Relaxed structures from a DFT study of Te on As's site at the intrinsic stacking fault on (111) in AlAs (F-43m)

They can include metastable forms and reference structures, such as a clean host or a free molecule. Learned potentials proposed many of the starting structures, and made any amorphous part.

A guest at one site (Al96As95Te, charge +1), relaxed in r2SCAN:
192
Lattice="12.0466 -6.9551 0 0 13.9102 0 0 0 26.2534" pbc="T T T"
As 6.02 -3.476 2.439
As 10.039 -3.478 2.44
As 0.001 0 2.442
As 4.017 0 2.44
As 8.032 0 2.444
As 2.009 3.477 2.44
As 6.027 3.479 2.439
As 10.04 3.477 2.44
As 0.001 6.951 2.439
As 4.016 6.955 2.444
As 8.031 6.955 2.44
As 2.008 10.432 2.44
Al 8.028 -4.635 3.247
Al 4.02 2.32 3.246
Al 0.001 9.269 3.247
Al 2.009 -1.16 3.251
Al 6.023 -1.159 3.255
Al 10.039 -1.16 3.255
Al 0.001 2.319 3.251
Al 8.033 2.318 3.255
Al 2.009 5.795 3.255
Al 6.025 5.796 3.255
Al 10.039 5.795 3.251
Al 4.015 9.273 3.255
As 8.021 -4.631 5.707
As 2.01 -1.16 5.715
As 6.022 -1.158 5.718
As 10.039 -1.161 5.718
As 0 2.32 5.715
As 4.026 2.324 5.707
As 8.033 2.318 5.718
As 2.009 5.794 5.718
As 6.025 5.797 5.718
As 10.038 5.795 5.715
As 0 9.262 5.707
As 4.014 9.274 5.718
Al 10.028 -5.79 6.502
Al 4.017 -2.319 6.53
Al 8.03 -2.317 6.529
Al 2.02 1.166 6.502
Al 6.026 1.16 6.529
Al 10.039 1.156 6.529
Al 0 4.638 6.53
Al 4.018 4.638 6.529
Al 8.03 4.636 6.53
Al 2.009 8.111 6.529
Al 6.021 8.115 6.529
Al 0 11.578 6.502
As 10.01 -5.779 8.97
As 4.018 -2.32 8.996
As 8.026 -2.317 8.993
As 2.037 1.176 8.97
As 6.027 1.163 8.993
As 10.04 1.154 8.993
As 0 4.639 8.996
As 4.021 4.638 8.993
As 8.029 4.635 8.996
As 2.006 8.109 8.993
As 6.02 8.118 8.993
As 0 11.558 8.97
Al 0 0 9.588
Al 6.024 -3.478 9.824
Al 10.036 -3.464 9.811
Al 4.029 -0.004 9.811
Al 8.031 0 9.817
Al 2.011 3.491 9.811
Al 6.023 3.477 9.824
Al 10.029 3.468 9.811
Al 0 6.956 9.824
Al 4.016 6.955 9.817
Al 8.018 6.951 9.811
Al 2.018 10.423 9.811
As 6.021 -3.477 12.294
As 10.03 -3.441 12.285
Te 0 0 12.286
As 4.052 -0.011 12.285
As 8.031 0 12.285
As 2.017 3.514 12.285
As 6.026 3.479 12.294
As 10.011 3.451 12.285
As 7.994 6.944 12.285
As 0 6.952 12.294
As 4.015 6.955 12.285
As 2.035 10.406 12.285
Al 4.023 -2.323 13.144
Al 8.013 -2.301 13.13
Al 10.033 1.135 13.13
Al 6.047 1.166 13.129
Al 0 4.645 13.144
Al 8.023 4.632 13.144
Al 4.033 4.653 13.13
Al 2.014 8.09 13.129
Al 5.999 8.121 13.13
Al 9.854 -5.689 13.197
Al 2.192 1.266 13.197
Al 0 11.378 13.197
As 10.024 -5.788 15.625
As 4.015 -2.318 15.601
As 8.027 -2.316 15.592
As 2.023 1.167 15.625
As 6.028 1.161 15.592
As 10.039 1.154 15.592
As 0 4.636 15.601
As 4.02 4.639 15.592
As 8.032 4.637 15.601
As 2.008 8.109 15.592
As 6.019 8.116 15.592
As 0 11.575 15.625
Al 6.025 -3.478 16.42
Al 10.034 -3.459 16.432
Al 0 0 16.41
Al 4.035 -0.005 16.432
Al 8.031 0 16.42
Al 2.014 3.496 16.432
Al 6.023 3.477 16.42
Al 10.026 3.463 16.432
Al 0 6.956 16.42
Al 4.016 6.955 16.42
Al 8.012 6.95 16.432
Al 2.022 10.418 16.432
As 6.024 -3.478 18.872
As 10.037 -3.475 18.88
As 0.001 0 18.861
As 4.02 0 18.88
As 8.032 0 18.872
As 2.01 3.481 18.88
As 6.024 3.477 18.872
As 10.037 3.474 18.88
As 0 6.955 18.872
As 4.016 6.955 18.872
As 8.028 6.955 18.88
As 2.01 10.429 18.88
Al 8.029 -4.636 19.696
Al 2.01 -1.16 19.69
Al 6.028 -1.161 19.696
Al 10.039 -1.155 19.696
Al 0.001 2.319 19.69
Al 4.019 2.319 19.696
Al 8.028 2.316 19.696
Al 2.009 5.8 19.696
Al 6.02 5.794 19.696
Al 10.038 5.795 19.69
Al 0.001 9.27 19.696
Al 4.019 9.271 19.696
As 8.031 -4.637 22.149
As 2.007 -1.159 22.144
As 6.025 -1.16 22.149
As 10.039 -1.159 22.149
As 0.001 2.316 22.144
As 4.017 2.318 22.149
As 8.031 2.317 22.149
As 2.009 5.796 22.149
As 6.023 5.795 22.149
As 10.041 5.796 22.144
As 0.001 9.272 22.149
As 4.017 9.272 22.149
Al 10.04 -5.796 22.964
Al 4.016 -2.318 22.962
Al 8.032 -2.319 22.966
Al 2.008 1.159 22.964
Al 6.024 1.158 22.966
Al 10.039 1.159 22.966
Al 0.001 4.635 22.962
Al 4.016 4.637 22.966
Al 8.033 4.637 22.962
Al 2.009 8.114 22.966
Al 6.024 8.114 22.967
Al 0.001 11.592 22.964
As 10.04 -5.797 25.42
As 4.015 -2.318 25.418
As 8.032 -2.319 25.422
As 2.008 1.159 25.42
As 6.024 1.159 25.422
As 10.039 1.158 25.422
As 0.001 4.635 25.418
As 4.017 4.637 25.422
As 8.033 4.637 25.418
As 2.009 8.113 25.422
As 6.024 8.114 25.422
As 0.001 11.592 25.42
Al 6.022 -3.477 26.234
Al 10.04 -3.478 26.234
Al 0.001 0 26.235
Al 4.016 -0.001 26.234
Al 8.032 0 26.237
Al 2.008 3.477 26.234
Al 6.026 3.478 26.234
Al 10.04 3.477 26.234
Al 0.001 6.953 26.234
Al 4.016 6.955 26.237
Al 8.032 6.955 26.234
Al 2.009 10.432 26.234

A guest at one site (Al96As95Te, charge +1), relaxed in r2SCAN:
192
Lattice="12.0466 -6.9551 0 0 13.9102 0 0 0 26.2534" pbc="T T T"
As 6.023 -3.478 2.445
As 10.04 -3.478 2.448
As 0.001 0 2.446
As 4.016 0 2.446
As 8.031 0 2.445
As 2.008 3.477 2.446
As 6.023 3.477 2.448
As 10.04 3.477 2.445
As 0 6.954 2.445
As 4.016 6.954 2.445
As 8.032 6.955 2.445
As 2.008 10.433 2.448
Al 8.031 -4.637 3.259
Al 2.008 -1.159 3.261
Al 6.024 -1.159 3.26
Al 10.039 -1.159 3.259
Al 0.001 2.318 3.261
Al 4.015 2.318 3.262
Al 8.032 2.319 3.259
Al 2.008 5.796 3.26
Al 6.024 5.796 3.259
Al 10.039 5.796 3.26
Al 0 9.272 3.259
Al 4.016 9.272 3.259
As 8.029 -4.636 5.718
As 2.008 -1.16 5.722
As 6.023 -1.16 5.72
As 10.037 -1.159 5.719
As 0 2.318 5.722
As 4.015 2.318 5.722
As 8.033 2.319 5.718
As 2.008 5.796 5.72
As 6.025 5.797 5.718
As 10.039 5.795 5.72
As 0 9.271 5.718
As 4.015 9.271 5.719
Al 10.036 -5.795 6.528
Al 8.031 -2.319 6.533
Al 12.044 -2.317 6.528
Al 2.008 1.159 6.533
Al 6.026 1.16 6.529
Al 10.039 1.159 6.532
Al 4.018 4.638 6.529
Al 8.031 4.636 6.532
Al 2.008 8.114 6.533
Al 6.023 8.114 6.532
Al 0 11.588 6.528
Al 4.016 11.589 6.528
As 8.031 -2.319 8.995
As 12.04 -2.314 8.99
As 2.007 1.159 9
As 6.03 1.162 8.99
As 10.039 1.159 8.994
As 4.021 4.641 8.99
As 8.031 4.636 8.994
As 12.045 4.628 8.99
As 2.008 8.114 8.995
As 6.023 8.114 8.994
As 10.031 8.117 8.99
As 4.016 11.584 8.99
Al 6.026 -3.479 9.814
Al 10.038 -3.477 9.813
Al 4.028 -0.008 9.79
Al 8.034 -0.001 9.814
Al 2.007 3.492 9.79
Al 6.024 3.478 9.813
Al 10.036 3.475 9.813
Al 12.034 6.948 9.789
Al 0 6.958 9.814
Al 4.016 6.958 9.814
Al 8.028 6.953 9.813
Al 2.008 10.431 9.813
As 6.027 -3.479 12.285
As 10.036 -3.476 12.288
As 4.045 -0.017 12.265
As 8.034 -0.002 12.285
As 2.007 3.512 12.265
As 6.026 3.479 12.288
As 10.034 3.475 12.285
As 12.015 6.937 12.265
As 0 6.959 12.285
As 4.015 6.959 12.285
As 8.027 6.952 12.285
As 2.008 10.429 12.288
Al 2.006 1.158 12.876
Al 8.029 -2.317 13.114
Al 12.036 -2.309 13.103
Al 6.036 1.163 13.103
Al 10.039 1.159 13.11
Al 4.026 4.646 13.103
Al 8.033 4.638 13.114
Al 12.043 4.622 13.103
Al 2.008 8.112 13.114
Al 6.023 8.114 13.11
Al 10.024 8.119 13.103
Al 4.018 11.578 13.104
As 8.032 -2.318 15.583
As 12.02 -2.292 15.577
Te 2.006 1.159 15.577
As 6.06 1.171 15.577
As 10.039 1.159 15.578
As 8.03 4.637 15.583
As 12.038 4.6 15.577
As 4.043 4.663 15.577
As 2.008 8.116 15.583
As 6.023 8.115 15.578
As 10.002 8.126 15.576
As 4.025 11.556 15.577
Al 10.031 -3.472 16.424
Al 8.055 -0.007 16.416
Al 12.042 0.025 16.415
Al 6.033 3.484 16.425
Al 10.021 3.461 16.415
Al 8.008 6.948 16.415
Al 4.021 6.98 16.415
Al 2.008 10.423 16.424
Al 6.042 10.417 16.415
Al 4.199 -0.104 16.482
Al 2.008 3.689 16.483
Al 11.861 6.849 16.483
As 6.024 -3.478 18.87
As 10.032 -3.473 18.873
As 4.026 -0.005 18.905
As 8.033 0.001 18.87
As 2.008 3.489 18.905
As 6.031 3.482 18.873
As 10.039 3.477 18.87
As -0.001 6.957 18.869
As 4.017 6.957 18.87
As 8.03 6.956 18.87
As 12.037 6.95 18.905
As 2.008 10.425 18.873
Al 12.031 -4.627 19.7
Al 6.043 -1.17 19.714
Al 10.04 -1.154 19.698
Al 4.032 2.328 19.701
Al 8.035 2.317 19.698
Al 12.043 2.317 19.698
Al 2.008 5.818 19.714
Al 6.024 5.801 19.698
Al 10.02 5.785 19.714
Al 4.02 9.272 19.698
Al 8.028 9.272 19.698
Al 2.008 12.733 19.7
As 2.008 -1.16 22.15
As 10.04 -1.158 22.15
As 6.024 5.797 22.15
As 0 9.274 22.15
As 4.017 9.274 22.15
As 8.032 -4.637 22.15
As 6.028 -1.161 22.161
As 0 2.319 22.15
As 4.017 2.319 22.15
As 8.032 2.318 22.15
As 2.008 5.801 22.161
As 10.035 5.794 22.161
Al 10.037 -5.795 22.972
Al 4.017 -2.32 22.972
Al 8.037 -2.321 22.976
Al 2.009 1.16 22.969
Al 6.026 1.16 22.972
Al 10.04 1.16 22.971
Al 0 4.639 22.972
Al 4.018 4.639 22.972
Al 8.027 4.634 22.976
Al 2.009 8.12 22.975
Al 6.024 8.115 22.972
Al 0 11.59 22.972
As 10.04 -5.796 25.426
As 4.016 -2.318 25.426
As 8.033 -2.319 25.428
As 2.009 1.159 25.423
As 6.024 1.159 25.426
As 10.04 1.159 25.425
As 0.001 4.636 25.426
As 4.016 4.636 25.426
As 8.03 4.636 25.428
As 2.009 8.116 25.428
As 6.024 8.114 25.425
As 0.001 11.592 25.426
Al 6.024 -3.478 26.242
Al 10.041 -3.478 26.245
Al 0.001 0 26.242
Al 4.016 0 26.242
Al 8.032 0 26.242
Al 2.009 3.477 26.242
Al 6.023 3.477 26.245
Al 10.04 3.477 26.242
Al 0.001 6.955 26.242
Al 4.017 6.955 26.242
Al 8.032 6.955 26.242
Al 2.009 10.434 26.245

A guest at one site (Al96As95Te, charge +1), relaxed in r2SCAN:
192
Lattice="12.0466 -6.9551 0 0 13.9102 0 0 0 26.2534" pbc="T T T"
As 6.023 -3.478 2.439
As 10.029 -3.472 2.429
As 4.018 -0.001 2.437
As 8.031 0.001 2.439
As 2.008 3.48 2.437
As 6.033 3.483 2.429
As 10.04 3.477 2.439
As -0.001 6.955 2.439
As 4.017 6.955 2.439
As 8.031 6.956 2.439
As 12.045 6.954 2.437
As 2.008 10.422 2.429
Al 12.035 -4.63 3.225
Al 6.026 -1.161 3.249
Al 4.027 2.325 3.225
Al 2.008 5.799 3.249
Al 10.036 5.795 3.249
Al 2.008 12.738 3.225
Al 8.03 -4.637 3.251
Al 10.038 -1.157 3.251
Al 8.033 2.318 3.251
Al 6.024 5.798 3.251
Al -0.001 9.272 3.251
Al 4.017 9.272 3.251
As 8.03 -4.636 5.716
As 12.017 -4.619 5.694
As 6.032 -1.164 5.714
As 10.038 -1.158 5.716
As 4.046 2.336 5.694
As 8.033 2.319 5.716
As 2.008 5.806 5.714
As 6.025 5.797 5.716
As 10.03 5.791 5.715
As 0 9.272 5.716
As 4.016 9.272 5.716
As 2.008 12.717 5.694
Al 2.008 1.159 6.304
Al 4.033 -2.323 6.527
Al 8.038 -2.322 6.541
Al 6.036 1.147 6.527
Al 10.039 1.159 6.534
Al 8.024 4.633 6.541
Al 12.03 4.632 6.527
Al 0.005 4.654 6.527
Al 4.011 4.654 6.527
Al 2.008 8.123 6.541
Al 6.024 8.115 6.534
Al 10.027 8.102 6.527
As 8.033 -2.319 9.002
As 12.019 -2.292 8.993
Te 2.008 1.159 8.994
As 6.06 1.17 8.993
As 10.039 1.159 8.993
As 8.029 4.636 9.002
As 12.038 4.6 8.993
As 4.043 4.663 8.993
As 2.008 8.117 9.002
As 6.023 8.114 8.993
As 10.003 8.125 8.993
As 4.024 11.555 8.993
Al 8.055 -0.006 9.838
Al 12.041 0.024 9.838
Al 10.022 3.461 9.838
Al 8.008 6.949 9.838
Al 4.022 6.979 9.838
Al 6.041 10.416 9.838
Al 10.031 -3.473 9.852
Al 4.2 -0.106 9.905
Al 6.032 3.483 9.852
Al 2.008 3.69 9.905
Al 11.863 6.849 9.905
Al 2.008 10.423 9.852
As 6.027 -3.48 12.3
As 10.04 -3.478 12.308
As 4.03 -0.008 12.333
As 8.035 -0.002 12.3
As 2.008 3.494 12.333
As 6.022 3.477 12.308
As 10.035 3.475 12.3
As 12.032 6.947 12.333
As 0 6.96 12.3
As 4.016 6.96 12.3
As 8.027 6.953 12.3
As 2.008 10.434 12.308
Al 8.03 -2.318 13.135
Al 12.033 -2.305 13.147
Al 2.008 1.159 13.124
Al 6.042 1.164 13.147
Al 10.039 1.159 13.134
Al 8.032 4.637 13.135
Al 12.041 4.618 13.147
Al 4.029 4.651 13.147
Al 2.008 8.113 13.135
Al 6.023 8.114 13.134
Al 10.02 8.119 13.147
Al 4.021 11.573 13.147
As 10.035 -5.794 15.602
As 8.03 -2.317 15.595
As 12.044 -2.316 15.602
As 2.008 1.159 15.584
As 6.027 1.161 15.602
As 10.039 1.159 15.594
As 4.019 4.639 15.602
As 8.033 4.638 15.595
As 2.008 8.113 15.595
As 6.023 8.114 15.594
As 0 11.588 15.602
As 4.016 11.588 15.602
Al 6.026 -3.48 16.418
Al 10.035 -3.475 16.42
Al -0.001 0 16.412
Al 4.017 0 16.412
Al 8.034 -0.001 16.418
Al 2.008 3.479 16.412
Al 6.027 3.48 16.42
Al 10.037 3.475 16.418
Al 0 6.959 16.418
Al 4.017 6.959 16.418
Al 8.028 6.954 16.418
Al 2.008 10.429 16.42
As 6.024 -3.478 18.871
As 10.038 -3.477 18.872
As 0.001 0.001 18.866
As 4.014 0.001 18.866
As 8.032 0 18.871
As 2.008 3.476 18.866
As 6.024 3.478 18.872
As 10.039 3.477 18.871
As 0 6.956 18.871
As 4.016 6.956 18.871
As 8.031 6.955 18.871
As 2.008 10.432 18.872
Al 8.031 -4.637 19.688
Al 2.008 -1.159 19.685
Al 6.023 -1.159 19.684
Al 10.039 -1.158 19.688
Al 0 2.319 19.685
Al 4.016 2.319 19.685
Al 8.032 2.318 19.688
Al 2.008 5.795 19.684
Al 6.023 5.797 19.688
Al 10.04 5.796 19.684
Al 0 9.273 19.688
Al 4.016 9.273 19.688
As 8.031 -4.637 22.144
As 2.008 -1.159 22.142
As 6.022 -1.158 22.14
As 10.039 -1.159 22.144
As 0 2.318 22.142
As 4.015 2.318 22.142
As 8.032 2.319 22.144
As 2.008 5.795 22.14
As 6.024 5.796 22.144
As 10.04 5.797 22.14
As 0 9.273 22.144
As 4.016 9.273 22.144
Al 10.039 -5.796 22.956
Al 4.016 -2.318 22.956
Al 8.03 -2.317 22.955
Al 2.008 1.159 22.957
Al 6.023 1.159 22.956
Al 10.039 1.159 22.959
Al 0 4.637 22.956
Al 4.016 4.637 22.956
Al 8.033 4.638 22.955
Al 2.008 8.112 22.955
Al 6.024 8.115 22.959
Al 0 11.592 22.956
As 10.039 -5.796 25.416
As 4.016 -2.319 25.416
As 8.028 -2.316 25.414
As 2.008 1.159 25.417
As 6.024 1.16 25.416
As 10.039 1.159 25.418
As 0 4.637 25.416
As 4.016 4.637 25.416
As 8.035 4.639 25.414
As 2.008 8.111 25.414
As 6.024 8.114 25.418
As 0 11.592 25.416
Al 6.023 -3.478 26.23
Al 10.036 -3.475 26.222
Al -0.001 0 26.226
Al 4.017 0 26.226
Al 8.031 0.001 26.229
Al 2.008 3.479 26.226
Al 6.027 3.48 26.222
Al 10.04 3.478 26.23
Al 0 6.955 26.23
Al 4.016 6.955 26.23
Al 8.031 6.956 26.23
Al 2.008 10.429 26.222

A guest at one site (Al96As95Te, charge +1), relaxed in r2SCAN:
192
Lattice="12.0466 -6.9551 0 0 13.9102 0 0 0 26.2534" pbc="T T T"
As 6.025 -3.478 2.443
As 10.012 -3.451 2.437
Te 0 0.001 2.443
As 4.052 0.011 2.437
As 8.031 0.001 2.438
As 10.03 3.442 2.437
As 2.035 3.504 2.437
As 6.021 3.477 2.443
As 0 6.958 2.443
As 4.015 6.956 2.438
As 7.995 6.966 2.437
As 2.017 10.397 2.437
Al 8.023 -4.631 3.286
Al 2.192 -1.265 3.345
Al 6.047 -1.166 3.275
Al 10.034 -1.135 3.275
Al 4.024 2.324 3.286
Al 8.013 2.303 3.275
Al 0 2.532 3.346
Al 9.855 5.69 3.346
Al 2.013 5.82 3.275
Al 6 5.789 3.275
Al 0 9.264 3.285
Al 4.034 9.258 3.275
As 8.024 -4.632 5.734
As 6.025 -1.159 5.73
As 10.038 -1.157 5.73
As 4.023 2.323 5.734
As 8.03 2.318 5.73
As 2.008 5.798 5.73
As 6.022 5.796 5.731
As 0 9.266 5.734
As 4.017 9.273 5.73
As 2.018 -1.164 5.767
As 0 2.33 5.767
As 10.029 5.791 5.768
Al 10.022 -5.786 6.562
Al 4.035 -2.329 6.575
Al 8.032 -2.313 6.559
Al 2.024 1.169 6.562
Al 6.027 1.157 6.559
Al 10.035 1.158 6.559
Al 4.015 4.642 6.559
Al 8.012 4.626 6.575
Al 0 4.66 6.575
Al 2.012 8.113 6.559
Al 6.02 8.112 6.559
Al 0 11.573 6.562
As 10.038 -5.795 9.011
As 4.02 -2.32 9.021
As 8.032 -2.317 9.01
As 2.008 1.16 9.011
As 6.024 1.159 9.01
As 10.038 1.16 9.01
As 0 4.643 9.021
As 4.015 4.638 9.01
As 8.026 4.635 9.021
As 2.009 8.115 9.01
As 6.023 8.114 9.01
As 0 11.592 9.011
Al 6.028 -3.479 9.842
Al 10.038 -3.475 9.839
Al 0 0.001 9.836
Al 4.018 0.001 9.839
Al 8.031 0.001 9.839
Al 2.009 3.48 9.839
Al 6.019 3.476 9.842
Al 10.038 3.476 9.839
Al 0 6.962 9.842
Al 4.016 6.956 9.839
Al 8.029 6.956 9.839
Al 2.009 10.431 9.839
As 6.025 -3.477 12.302
As 10.039 -3.477 12.299
As 0 0.001 12.297
As 4.015 0.001 12.299
As 8.031 0.001 12.299
As 2.008 3.478 12.299
As 6.022 3.478 12.302
As 10.039 3.479 12.299
As 0 6.958 12.302
As 4.015 6.956 12.299
As 8.031 6.957 12.299
As 2.007 10.434 12.299
Al 10.039 -5.795 13.123
Al 4.016 -2.317 13.121
Al 8.032 -2.317 13.124
Al 2.007 1.16 13.123
Al 6.023 1.159 13.124
Al 10.038 1.161 13.124
Al 0 4.638 13.121
Al 4.015 4.638 13.124
Al 8.031 4.638 13.121
Al 2.008 8.116 13.124
Al 6.023 8.115 13.124
Al 0 11.593 13.122
As 10.039 -5.795 15.586
As 4.015 -2.317 15.585
As 8.031 -2.317 15.587
As 2.008 1.16 15.586
As 6.023 1.16 15.587
As 10.039 1.161 15.587
As 0 4.638 15.585
As 4.015 4.638 15.587
As 8.032 4.639 15.585
As 2.008 8.116 15.587
As 6.023 8.115 15.587
As 0 11.593 15.586
Al 6.022 -3.475 16.399
Al 10.039 -3.476 16.4
Al 0 0.001 16.4
Al 4.016 0.001 16.4
Al 8.031 0.001 16.401
Al 2.008 3.479 16.4
Al 6.024 3.48 16.399
Al 10.039 3.479 16.4
Al 0 6.955 16.399
Al 4.016 6.957 16.401
Al 8.031 6.956 16.4
Al 2.008 10.434 16.4
As 6.02 -3.475 18.857
As 10.038 -3.476 18.859
As 0 0.001 18.86
As 4.016 0.001 18.859
As 8.031 0.001 18.86
As 2.008 3.479 18.859
As 6.026 3.481 18.857
As 10.039 3.478 18.859
As 0 6.953 18.857
As 4.015 6.956 18.86
As 8.03 6.957 18.859
As 2.008 10.433 18.859
Al 8.028 -4.634 19.665
Al 2.009 -1.158 19.669
Al 6.023 -1.157 19.672
Al 10.038 -1.158 19.672
Al 0 2.321 19.669
Al 4.019 2.321 19.665
Al 8.031 2.319 19.672
Al 2.008 5.797 19.672
Al 6.023 5.798 19.672
Al 10.038 5.797 19.669
Al 0 9.271 19.665
Al 4.015 9.274 19.672
As 8.022 -4.63 22.126
As 2.009 -1.159 22.133
As 6.024 -1.157 22.135
As 10.038 -1.158 22.135
As 0 2.321 22.133
As 4.025 2.325 22.126
As 8.032 2.319 22.135
As 2.009 5.797 22.135
As 6.023 5.798 22.135
As 10.037 5.796 22.133
As 0 9.264 22.126
As 4.015 9.274 22.135
Al 10.028 -5.788 22.922
Al 4.018 -2.319 22.944
Al 8.031 -2.316 22.948
Al 2.019 1.167 22.922
Al 6.025 1.16 22.947
Al 10.038 1.159 22.947
Al 0 4.641 22.944
Al 4.016 4.639 22.948
Al 8.028 4.636 22.944
Al 2.009 8.114 22.947
Al 6.022 8.115 22.948
Al 0 11.58 22.922
As 10.01 -5.778 25.392
As 4.024 -2.323 25.41
As 8.03 -2.317 25.412
As 2.037 1.177 25.391
As 6.025 1.16 25.412
As 10.038 1.159 25.412
As 0 4.648 25.409
As 4.016 4.638 25.412
As 8.022 4.633 25.41
As 2.008 8.114 25.412
As 6.022 8.115 25.412
As 0 11.559 25.391
Al 0 0.001 26.005
Al 6.03 -3.481 26.235
Al 10.044 -3.46 26.224
Al 4.028 -0.012 26.223
Al 8.031 0.001 26.23
Al 2.003 3.495 26.223
Al 6.016 3.474 26.235
Al 10.022 3.474 26.224
Al 8.019 6.943 26.224
Al 0 6.964 26.235
Al 4.016 6.956 26.23
Al 2.025 10.429 26.223

A guest at one site (Al96As95Te, charge +1), relaxed in r2SCAN:
192
Lattice="12.0466 -6.9551 0 0 13.9102 0 0 0 26.2534" pbc="T T T"
Al 10.029 -3.471 0.007
Al 6.033 3.484 0.006
Al 2.008 10.422 0.006
Al 4.199 -0.105 0.066
Al 2.008 3.692 0.067
Al 11.863 6.849 0.067
As 6.024 -3.478 2.452
As 10.031 -3.472 2.456
As 4.025 -0.005 2.488
As 8.033 0.001 2.452
As 2.008 3.49 2.489
As 6.031 3.483 2.455
As 10.039 3.477 2.452
As -0.001 6.957 2.452
As 4.017 6.957 2.452
As 8.03 6.956 2.452
As 12.037 6.951 2.489
As 2.008 10.425 2.455
Al 12.03 -4.626 3.283
Al 6.042 -1.169 3.297
Al 10.039 -1.153 3.28
Al 4.032 2.329 3.283
Al 8.035 2.317 3.28
Al 12.043 2.317 3.28
Al 2.008 5.819 3.297
Al 6.023 5.801 3.28
Al 10.02 5.786 3.297
Al 4.02 9.272 3.28
Al 8.027 9.272 3.28
Al 2.008 12.733 3.283
As 8.031 -4.636 5.732
As 2.008 -1.159 5.733
As 6.028 -1.161 5.744
As 10.039 -1.158 5.732
As -0.001 2.32 5.733
As 4.016 2.32 5.733
As 8.031 2.319 5.732
As 2.008 5.802 5.744
As 6.023 5.797 5.732
As 10.035 5.794 5.744
As -0.001 9.274 5.732
As 4.016 9.274 5.732
Al 10.036 -5.795 6.555
Al 4.017 -2.32 6.555
Al 8.036 -2.32 6.558
Al 12.045 -2.316 6.555
Al 2.008 1.16 6.552
Al 6.026 1.16 6.554
Al 10.039 1.16 6.554
Al 4.017 4.639 6.555
Al 8.026 4.635 6.558
Al 2.008 8.12 6.558
Al 6.023 8.115 6.554
Al -0.001 11.591 6.555
As 10.039 -5.795 9.008
As 4.015 -2.318 9.007
As 8.032 -2.319 9.01
As 2.008 1.16 9.005
As 6.023 1.16 9.007
As 10.039 1.16 9.006
As 0 4.637 9.008
As 4.016 4.637 9.007
As 8.03 4.636 9.01
As 2.008 8.116 9.01
As 6.023 8.115 9.006
As 0.001 11.592 9.008
Al 6.023 -3.477 9.83
Al 10.039 -3.477 9.833
Al 0 0.001 9.831
Al 4.015 0.001 9.83
Al 8.031 0.001 9.83
Al 2.008 3.478 9.831
Al 6.023 3.478 9.833
Al 10.039 3.478 9.831
Al 0 6.956 9.831
Al 4.016 6.956 9.83
Al 8.031 6.956 9.831
Al 2.008 10.434 9.833
As 6.023 -3.478 12.293
As 10.039 -3.477 12.296
As 0 0 12.295
As 4.015 0 12.294
As 8.031 0.001 12.294
As 2.008 3.477 12.295
As 6.023 3.478 12.296
As 10.039 3.477 12.294
As -0.001 6.955 12.294
As 4.016 6.955 12.294
As 8.031 6.956 12.294
As 2.008 10.433 12.296
Al 10.039 -5.796 13.115
Al 4.016 -2.318 13.115
Al 8.03 -2.318 13.113
Al 2.008 1.159 13.116
Al 6.023 1.159 13.115
Al 10.039 1.159 13.115
Al 0 4.637 13.115
Al 4.015 4.637 13.115
Al 8.032 4.637 13.113
Al 2.008 8.113 13.113
Al 6.023 8.115 13.115
Al 0 11.592 13.115
As 10.038 -5.796 15.582
As 4.016 -2.319 15.582
As 8.029 -2.317 15.579
As 2.008 1.159 15.583
As 6.024 1.159 15.582
As 10.039 1.159 15.582
As 0 4.637 15.582
As 4.016 4.637 15.582
As 8.034 4.638 15.58
As 2.008 8.111 15.58
As 6.024 8.114 15.582
As 0 11.591 15.582
Al 6.024 -3.478 16.394
Al 10.036 -3.476 16.387
Al -0.001 -0.001 16.391
Al 4.017 -0.001 16.391
Al 8.032 0 16.394
Al 2.008 3.479 16.391
Al 6.027 3.479 16.387
Al 10.039 3.477 16.394
Al 0 6.955 16.394
Al 4.016 6.955 16.394
Al 8.031 6.955 16.394
Al 2.008 10.429 16.387
As 10.03 -3.472 18.847
As 6.033 3.483 18.847
As 2.008 10.422 18.847
As 6.023 -3.478 18.856
As 4.018 -0.001 18.855
As 8.032 0.001 18.856
As 2.008 3.48 18.855
As 10.04 3.477 18.856
As -0.001 6.955 18.856
As 4.017 6.955 18.856
As 8.031 6.956 18.856
As 12.045 6.954 18.855
Al 12.036 -4.63 19.643
Al 4.027 2.325 19.643
Al 2.008 12.738 19.643
Al 8.03 -4.637 19.669
Al 6.027 -1.161 19.665
Al 10.039 -1.157 19.669
Al 8.033 2.318 19.669
Al 2.008 5.799 19.665
Al 6.024 5.798 19.669
Al 10.036 5.794 19.665
Al -0.001 9.272 19.669
Al 4.017 9.272 19.669
As 8.03 -4.636 22.134
As 12.018 -4.619 22.113
As 6.032 -1.163 22.131
As 10.038 -1.158 22.134
As 4.045 2.336 22.113
As 8.033 2.319 22.134
As 2.008 5.806 22.131
As 6.025 5.797 22.134
As 10.031 5.791 22.131
As 0 9.273 22.134
As 4.017 9.273 22.134
As 2.008 12.718 22.113
Al 2.008 1.159 22.726
Al 4.033 -2.322 22.945
Al 6.036 1.147 22.945
Al 12.03 4.633 22.945
Al 0.005 4.654 22.945
Al 4.011 4.654 22.945
Al 10.027 8.102 22.945
Al 8.038 -2.322 22.956
Al 10.039 1.16 22.952
Al 8.025 4.633 22.957
Al 2.008 8.122 22.956
Al 6.024 8.115 22.952
As 8.032 -2.318 25.418
As 12.02 -2.292 25.411
Te 2.007 1.161 25.417
As 6.06 1.171 25.411
As 10.039 1.16 25.413
As 8.031 4.637 25.418
As 12.038 4.601 25.411
As 4.043 4.664 25.411
As 2.008 8.116 25.418
As 6.024 8.115 25.413
As 10.003 8.126 25.411
As 4.025 11.556 25.411
Al 8.054 -0.006 26.25
Al 12.041 0.025 26.25
Al 10.021 3.462 26.25
Al 8.008 6.949 26.25
Al 4.021 6.98 26.25
Al 6.041 10.417 26.25
